Relaxed structures from a DFT study of interstitial H at the P core of the 90° Shockley partial in InP (F-43m)

They can include metastable forms and reference structures, such as a clean host or a free molecule. Learned potentials proposed many of the starting structures, and made any amorphous part.

The defect in the perfect supercell (HIn288P288, net moment 1 μB), relaxed in r2SCAN:
577
Lattice="21.7031 -20.4618 0 21.7031 20.4618 0 0 0 16.707" pbc="T T T"
P 21.705 -17.909 0.001
In 24.117 -17.056 0
P 16.883 -14.496 0.001
P 24.116 -14.499 0
In 19.294 -13.645 0
In 26.528 -13.646 0
P 12.058 -11.09 0
P 19.293 -11.088 0
P 26.527 -11.089 0
In 14.47 -10.237 0
In 21.705 -10.235 0
In 28.938 -10.237 0
P 14.47 -7.679 0
P 21.704 -7.678 0
P 28.937 -7.679 0
In 9.647 -6.826 0
In 16.881 -6.826 0
In 24.116 -6.825 0
In 31.349 -6.83 0.003
P 9.647 -4.268 0
P 16.881 -4.268 0
P 24.117 -4.268 0
P 31.345 -4.274 0.011
P 38.587 -4.268 0.002
In 4.825 -3.415 0
In 12.059 -3.415 0
In 19.293 -3.416 0
P 4.825 -0.857 0
P 12.059 -0.858 0
P 19.292 -0.858 0
P 26.519 -0.858 0.003
P 40.998 -0.857 0.001
P 33.779 -0.843 0.029
In 0.003 -0.004 0.001
In 7.236 -0.005 0
In 14.47 -0.005 0
In 21.703 -0.005 0
In 28.925 0.004 0.013
In 36.19 0.003 0.005
P 7.236 2.553 0
P 14.47 2.553 0
P 21.704 2.553 0
P 28.936 2.559 0.003
P 36.176 2.559 0.001
In 9.648 3.406 0
In 16.881 3.406 0
In 24.115 3.406 0.001
In 38.588 3.409 0
P 9.647 5.963 0
P 16.881 5.963 0
P 24.115 5.964 0.001
P 31.351 5.957 -0.002
In 12.059 6.816 0
In 19.293 6.816 0
In 26.527 6.817 0
In 33.761 6.814 0
P 12.059 9.373 0
P 19.293 9.374 0
P 26.527 9.374 0
In 14.47 10.225 0.001
In 21.704 10.226 0
In 28.939 10.226 0
P 14.471 12.783 0.002
P 21.705 12.784 0.001
P 28.939 12.783 0
In 16.882 13.637 0
In 24.116 13.637 0.001
P 24.116 16.194 0.001
In 19.295 17.047 0.001
In 20.5 -17.056 2.089
P 20.499 -14.498 2.089
P 27.733 -14.499 2.089
In 15.676 -13.646 2.089
In 22.911 -13.646 2.089
P 15.676 -11.088 2.089
P 22.91 -11.088 2.089
P 30.145 -11.088 2.089
In 18.087 -10.236 2.089
In 25.322 -10.236 2.089
P 10.853 -7.679 2.089
P 18.087 -7.678 2.089
P 25.321 -7.678 2.089
P 32.557 -7.679 2.09
In 13.264 -6.826 2.089
In 20.498 -6.826 2.089
In 27.733 -6.825 2.089
In 34.968 -6.822 2.088
P 6.03 -4.268 2.089
P 13.264 -4.268 2.089
P 20.498 -4.268 2.089
P 27.73 -4.267 2.09
P 34.963 -4.265 2.082
In 8.442 -3.415 2.089
In 15.675 -3.416 2.089
In 22.91 -3.416 2.088
In 30.14 -3.416 2.095
In 37.375 -3.417 2.088
P 1.209 -0.857 2.089
P 8.442 -0.858 2.089
P 15.675 -0.858 2.089
P 22.906 -0.858 2.09
P 30.143 -0.856 2.091
P 37.385 -0.859 2.093
In 3.62 -0.005 2.089
In 10.853 -0.005 2.089
In 18.086 -0.005 2.089
In 25.316 -0.004 2.091
In 32.552 0.004 2.104
In 39.795 -0.005 2.091
P 3.619 2.553 2.089
P 10.853 2.553 2.089
P 18.087 2.553 2.089
P 25.32 2.553 2.089
P 32.555 2.559 2.091
P 39.792 2.553 2.089
In 6.031 3.406 2.089
In 13.264 3.406 2.089
In 20.498 3.406 2.089
In 27.731 3.41 2.091
In 34.968 3.406 2.09
P 13.264 5.963 2.089
P 20.498 5.963 2.089
P 27.732 5.966 2.089
P 34.967 5.964 2.089
In 8.442 6.816 2.089
In 15.676 6.816 2.089
In 22.91 6.816 2.089
In 30.145 6.813 2.087
P 15.676 9.373 2.089
P 22.91 9.374 2.089
P 30.145 9.372 2.088
In 10.854 10.225 2.089
In 18.087 10.226 2.089
In 25.321 10.227 2.089
In 32.556 10.225 2.088
P 18.088 12.784 2.089
P 25.322 12.784 2.089
In 20.499 13.636 2.089
In 27.733 13.636 2.088
P 20.5 16.194 2.09
In 22.911 17.047 2.089
P 21.706 -17.909 4.177
In 24.117 -17.056 4.177
P 16.882 -14.499 4.177
P 24.116 -14.498 4.177
In 19.293 -13.646 4.177
In 26.528 -13.646 4.177
P 12.059 -11.088 4.177
P 19.293 -11.088 4.177
P 26.528 -11.088 4.177
In 14.47 -10.236 4.177
In 21.704 -10.236 4.177
In 28.939 -10.235 4.177
P 14.47 -7.678 4.177
P 21.704 -7.678 4.177
P 28.939 -7.678 4.177
In 9.647 -6.826 4.177
In 16.881 -6.825 4.177
In 24.115 -6.826 4.177
In 31.35 -6.825 4.177
P 9.647 -4.268 4.177
P 16.881 -4.268 4.177
P 24.114 -4.268 4.177
P 31.351 -4.268 4.179
P 38.584 -4.268 4.177
In 4.825 -3.415 4.177
In 12.059 -3.415 4.177
In 19.292 -3.415 4.177
In 26.525 -3.415 4.178
In 33.764 -3.417 4.174
P 4.825 -0.858 4.177
P 12.058 -0.858 4.177
P 19.291 -0.858 4.178
P 26.525 -0.857 4.178
P 33.764 -0.859 4.182
P 40.999 -0.858 4.179
In 0.004 -0.005 4.178
In 7.237 -0.005 4.177
In 14.47 -0.005 4.177
In 21.702 -0.004 4.178
In 28.936 -0.003 4.178
In 36.175 -0.004 4.178
P 7.236 2.553 4.177
P 14.47 2.553 4.177
P 21.703 2.553 4.177
P 28.938 2.555 4.178
P 36.174 2.553 4.178
In 9.648 3.406 4.177
In 16.881 3.406 4.177
In 24.114 3.406 4.177
In 31.348 3.409 4.179
In 38.586 3.406 4.177
P 9.647 5.963 4.177
P 16.882 5.963 4.177
P 24.115 5.964 4.177
P 31.349 5.966 4.178
In 12.059 6.816 4.177
In 19.293 6.816 4.177
In 26.526 6.818 4.178
In 33.762 6.817 4.177
P 12.059 9.373 4.178
P 19.293 9.374 4.177
P 26.527 9.375 4.177
In 14.47 10.227 4.177
In 21.704 10.226 4.177
In 28.939 10.226 4.176
P 14.47 12.784 4.176
P 21.705 12.784 4.177
P 28.939 12.784 4.177
In 16.881 13.637 4.177
In 24.116 13.637 4.177
P 24.117 16.194 4.178
In 19.293 17.046 4.177
In 20.5 -17.056 6.266
P 20.499 -14.499 6.266
P 27.734 -14.498 6.266
In 15.676 -13.646 6.266
In 22.911 -13.646 6.266
P 15.676 -11.088 6.266
P 22.91 -11.088 6.266
P 30.145 -11.088 6.266
In 10.853 -10.235 6.266
In 18.087 -10.236 6.266
In 25.322 -10.236 6.266
P 10.853 -7.678 6.266
P 18.087 -7.678 6.266
P 25.322 -7.678 6.265
P 32.556 -7.678 6.265
In 13.264 -6.825 6.266
In 20.498 -6.826 6.265
In 27.733 -6.825 6.266
In 34.968 -6.825 6.265
P 6.031 -4.268 6.266
P 13.264 -4.268 6.266
P 20.497 -4.268 6.266
P 27.732 -4.267 6.266
P 34.967 -4.268 6.266
In 8.442 -3.415 6.266
In 15.676 -3.415 6.266
In 22.908 -3.415 6.265
In 30.144 -3.415 6.265
In 37.379 -3.416 6.266
P 1.21 -0.858 6.266
P 8.442 -0.858 6.266
P 15.675 -0.858 6.266
P 22.908 -0.857 6.265
P 30.143 -0.857 6.266
P 37.38 -0.858 6.266
In 3.621 -0.005 6.266
In 10.853 -0.005 6.266
In 18.086 -0.005 6.266
In 25.319 -0.004 6.266
In 32.555 -0.005 6.266
In 39.792 -0.005 6.266
P 3.619 2.553 6.266
P 10.853 2.553 6.266
P 18.087 2.553 6.266
P 25.32 2.554 6.266
P 32.555 2.553 6.266
P 39.791 2.553 6.266
In 6.031 3.406 6.266
In 13.265 3.405 6.265
In 20.498 3.406 6.266
In 27.731 3.407 6.265
In 34.967 3.406 6.266
P 13.265 5.963 6.265
P 20.498 5.964 6.266
P 27.732 5.965 6.265
P 34.967 5.963 6.266
In 8.442 6.816 6.266
In 15.676 6.816 6.266
In 22.91 6.816 6.266
In 30.143 6.819 6.266
P 15.676 9.374 6.266
P 22.91 9.374 6.266
P 30.144 9.376 6.266
In 10.853 10.226 6.265
In 18.087 10.226 6.266
In 25.321 10.227 6.266
P 18.087 12.784 6.266
P 25.322 12.785 6.266
In 20.499 13.636 6.266
In 27.734 13.636 6.266
P 20.499 16.194 6.266
In 22.91 17.047 6.266
P 33.764 -0.859 8.35
P 21.706 -17.909 8.354
In 24.117 -17.056 8.354
P 16.882 -14.499 8.354
P 24.116 -14.498 8.354
In 19.293 -13.646 8.354
In 26.528 -13.646 8.354
P 12.059 -11.088 8.354
P 19.293 -11.088 8.354
P 26.528 -11.088 8.354
In 14.47 -10.236 8.354
In 21.705 -10.236 8.354
In 28.939 -10.235 8.354
P 14.47 -7.678 8.354
P 21.704 -7.678 8.354
P 28.939 -7.678 8.354
In 9.647 -6.826 8.354
In 16.881 -6.825 8.354
In 24.115 -6.826 8.354
In 31.35 -6.826 8.354
P 9.647 -4.268 8.354
P 16.881 -4.268 8.354
P 24.114 -4.268 8.353
P 31.351 -4.268 8.352
P 38.584 -4.268 8.355
In 4.825 -3.415 8.354
In 12.059 -3.415 8.354
In 19.292 -3.415 8.354
In 26.525 -3.415 8.353
In 33.764 -3.417 8.357
P 4.825 -0.858 8.354
P 12.059 -0.858 8.354
P 19.291 -0.858 8.354
P 26.525 -0.857 8.353
P 40.999 -0.858 8.352
In 0.004 -0.005 8.353
In 7.237 -0.005 8.354
In 14.47 -0.005 8.354
In 21.702 -0.004 8.353
In 28.936 -0.003 8.352
In 36.175 -0.004 8.353
P 7.236 2.553 8.354
P 14.47 2.553 8.354
P 21.703 2.553 8.354
P 28.938 2.555 8.353
P 36.174 2.553 8.354
In 9.648 3.406 8.354
In 16.881 3.406 8.354
In 24.114 3.406 8.354
In 31.348 3.409 8.352
In 38.586 3.406 8.354
P 9.648 5.963 8.354
P 16.882 5.963 8.354
P 24.115 5.964 8.354
P 31.35 5.966 8.353
In 12.059 6.815 8.354
In 19.293 6.816 8.354
In 26.526 6.818 8.353
In 33.762 6.817 8.354
P 12.059 9.373 8.353
P 19.293 9.374 8.354
P 26.527 9.375 8.354
In 14.47 10.227 8.354
In 21.704 10.226 8.354
In 28.939 10.226 8.355
P 14.47 12.784 8.354
P 21.705 12.784 8.354
P 28.939 12.784 8.354
In 16.881 13.637 8.354
In 24.116 13.637 8.354
P 24.117 16.194 8.354
In 19.293 17.046 8.354
In 20.5 -17.056 10.442
P 20.499 -14.498 10.442
P 27.733 -14.499 10.442
In 15.676 -13.646 10.442
In 22.911 -13.646 10.442
P 15.676 -11.088 10.442
P 22.91 -11.088 10.442
P 30.145 -11.088 10.442
In 18.087 -10.236 10.442
In 25.322 -10.236 10.442
P 10.853 -7.679 10.443
P 18.087 -7.678 10.442
P 25.321 -7.678 10.442
P 32.557 -7.68 10.441
In 13.264 -6.826 10.442
In 20.498 -6.826 10.442
In 27.733 -6.825 10.442
In 34.968 -6.822 10.442
P 6.03 -4.268 10.442
P 13.264 -4.268 10.442
P 20.498 -4.268 10.442
P 27.73 -4.267 10.441
P 34.963 -4.265 10.45
In 8.442 -3.415 10.442
In 15.675 -3.416 10.442
In 22.91 -3.416 10.443
In 30.14 -3.416 10.436
In 37.375 -3.417 10.443
P 1.209 -0.857 10.442
P 8.442 -0.858 10.442
P 15.675 -0.858 10.442
P 22.906 -0.858 10.441
P 30.143 -0.856 10.44
P 37.386 -0.859 10.438
In 3.62 -0.005 10.442
In 10.853 -0.005 10.442
In 18.086 -0.005 10.443
In 25.316 -0.004 10.44
In 32.551 0.004 10.427
In 39.795 -0.005 10.44
P 3.619 2.553 10.442
P 10.853 2.553 10.442
P 18.087 2.553 10.442
P 25.32 2.553 10.442
P 32.555 2.559 10.44
P 39.792 2.553 10.442
In 6.031 3.406 10.442
In 13.264 3.406 10.442
In 20.498 3.406 10.442
In 27.731 3.41 10.44
In 34.968 3.406 10.441
P 13.264 5.963 10.442
P 20.498 5.963 10.442
P 27.732 5.966 10.442
P 34.967 5.964 10.442
In 8.442 6.816 10.442
In 15.676 6.816 10.442
In 22.91 6.816 10.443
In 30.145 6.813 10.444
P 15.676 9.373 10.442
P 22.91 9.374 10.443
P 30.145 9.372 10.443
In 10.854 10.225 10.441
In 18.087 10.226 10.442
In 25.321 10.227 10.443
In 32.556 10.225 10.443
P 18.088 12.784 10.442
P 25.322 12.784 10.443
In 20.499 13.636 10.442
In 27.733 13.636 10.443
P 20.5 16.194 10.442
In 22.911 17.047 10.442
P 21.705 -17.909 12.531
In 24.117 -17.056 12.531
P 16.883 -14.496 12.531
P 24.116 -14.499 12.531
In 19.294 -13.645 12.531
In 26.528 -13.646 12.531
P 12.058 -11.09 12.531
P 19.293 -11.088 12.531
P 26.527 -11.089 12.531
In 14.47 -10.237 12.531
In 21.705 -10.235 12.531
In 28.938 -10.237 12.531
P 14.47 -7.679 12.531
P 21.704 -7.678 12.531
P 28.937 -7.68 12.531
In 9.647 -6.826 12.531
In 16.881 -6.826 12.531
In 24.116 -6.825 12.531
In 31.349 -6.831 12.528
P 9.647 -4.268 12.531
P 16.881 -4.268 12.531
P 24.117 -4.268 12.531
P 31.344 -4.275 12.52
P 38.587 -4.268 12.529
In 4.825 -3.415 12.531
In 12.059 -3.415 12.531
In 19.293 -3.416 12.531
In 26.529 -3.417 12.534
In 33.752 -3.405 12.546
P 4.825 -0.857 12.531
P 12.059 -0.858 12.531
P 19.292 -0.858 12.531
P 26.519 -0.858 12.528
P 40.998 -0.857 12.53
P 33.779 -0.842 12.502
In 0.003 -0.004 12.531
In 7.236 -0.005 12.531
In 14.47 -0.005 12.531
In 21.703 -0.005 12.531
In 28.925 0.004 12.518
In 36.191 0.004 12.526
P 7.236 2.553 12.531
P 14.47 2.553 12.531
P 21.704 2.553 12.531
P 28.936 2.559 12.528
P 36.176 2.559 12.53
In 9.648 3.406 12.531
In 16.881 3.406 12.531
In 24.115 3.406 12.53
In 31.353 3.398 12.537
In 38.588 3.409 12.531
P 9.647 5.963 12.531
P 16.881 5.963 12.531
P 24.115 5.964 12.531
P 31.351 5.957 12.533
In 12.059 6.816 12.531
In 19.293 6.816 12.531
In 26.527 6.817 12.531
In 33.761 6.814 12.532
P 12.059 9.373 12.531
P 19.293 9.374 12.531
P 26.527 9.374 12.531
In 14.47 10.225 12.53
In 21.704 10.226 12.531
In 28.939 10.226 12.531
P 14.471 12.783 12.529
P 21.705 12.784 12.531
P 28.939 12.783 12.531
In 16.882 13.636 12.531
In 24.116 13.637 12.531
P 24.116 16.194 12.531
In 19.295 17.047 12.53
In 20.5 -17.056 14.619
P 20.5 -14.498 14.619
P 27.733 -14.499 14.619
In 15.673 -13.649 14.619
In 22.911 -13.646 14.619
P 15.675 -11.091 14.619
P 22.911 -11.088 14.619
P 30.145 -11.088 14.619
In 18.086 -10.237 14.619
In 25.322 -10.235 14.619
P 10.853 -7.679 14.619
P 18.087 -7.679 14.619
P 25.322 -7.677 14.619
P 32.556 -7.677 14.619
In 13.264 -6.826 14.619
In 20.498 -6.826 14.619
In 27.733 -6.821 14.619
In 34.97 -6.83 14.619
P 6.03 -4.268 14.619
P 13.264 -4.268 14.619
P 20.498 -4.268 14.619
P 27.742 -4.265 14.619
P 34.979 -4.274 14.619
In 8.442 -3.415 14.619
In 15.675 -3.416 14.619
In 22.91 -3.416 14.619
In 30.164 -3.404 14.619
In 37.386 -3.416 14.619
H 32.533 -2.34 14.605
P 1.208 -0.857 14.619
P 8.442 -0.858 14.619
P 15.675 -0.858 14.619
P 22.908 -0.858 14.619
P 37.382 -0.857 14.619
P 30.108 -0.841 14.619
In 32.556 -0.059 14.619
In 3.62 -0.005 14.619
In 10.853 -0.005 14.619
In 18.086 -0.005 14.619
In 25.319 -0.004 14.619
In 39.794 -0.004 14.619
P 32.556 2.521 14.619
P 3.619 2.553 14.619
P 10.853 2.553 14.619
P 18.087 2.553 14.619
P 25.32 2.554 14.619
P 39.792 2.554 14.619
In 6.031 3.406 14.619
In 13.264 3.406 14.619
In 20.498 3.406 14.619
In 27.731 3.407 14.619
In 34.96 3.397 14.619
P 13.265 5.963 14.619
P 20.498 5.963 14.619
P 27.733 5.964 14.619
P 34.965 5.956 14.619
In 8.442 6.816 14.619
In 15.676 6.816 14.619
In 22.91 6.816 14.619
In 30.145 6.814 14.619
P 15.676 9.373 14.619
P 22.91 9.374 14.619
P 30.145 9.372 14.619
In 10.853 10.227 14.619
In 18.087 10.226 14.619
In 25.321 10.227 14.619
In 32.556 10.225 14.619
P 18.088 12.784 14.619
P 25.322 12.784 14.619
In 20.499 13.637 14.619
In 27.733 13.636 14.619
P 20.499 16.195 14.619
In 22.911 17.047 14.619
In 26.529 -3.417 16.704
In 33.753 -3.404 16.692
In 31.353 3.397 16.701
